Relaxed crystal structures

Nd4Cu3As8 (P-42m), relaxed in r2SCAN:
{"group": "P-42m", "cell": {"a": 5.654, "c": 9.857}, "sites": [["Nd", "4n", 0.2505, 0.2505, 0.2447], ["As", "4n", 0.2472, 0.2472, 0.6405], ["Cu", "1b", 0.5, 0.5, 0.5], ["Cu", "2f", 0.5, 0, 0.5], ["As", "1a", 0, 0, 0], ["As", "1d", 0.5, 0.5, 0], ["As", "2e", 0.5, 0, 0]]}

Nd2ThC3 (P-3m1), relaxed in r2SCAN:
{"group": "P-3m1", "cell": {"a": 3.772, "c": 9.251}, "sites": [["Th", "1a", 0, 0, 0], ["Nd", "2d", "1/3", "2/3", 0.3359], ["C", "1b", 0, 0, 0.5], ["C", "2d", "1/3", "2/3", 0.8474]]}

Nd4Cu3Sb4As4 (P-42m), relaxed in r2SCAN:
{"group": "P-42m", "cell": {"a": 5.96, "c": 9.801}, "sites": [["Nd", "4n", 0.2476, 0.2476, 0.2695], ["As", "4n", 0.2508, 0.2508, 0.6346], ["Cu", "1b", 0.5, 0.5, 0.5], ["Cu", "2f", 0.5, 0, 0.5], ["Sb", "1a", 0, 0, 0], ["Sb", "1d", 0.5, 0.5, 0], ["Sb", "2e", 0.5, 0, 0]]}

Nd3Th2C4 (Immm), relaxed in r2SCAN:
{"group": "Immm", "cell": {"a": 3.771, "b": 18.951, "c": 5.387}, "sites": [["Nd", "2a", 0, 0, 0], ["Th", "4g", 0, 0.1977, 0], ["Nd", "4g", 0, 0.3915, 0], ["C", "4h", 0, 0.1996, 0.5], ["C", "4h", 0, 0.3989, 0.5]]}
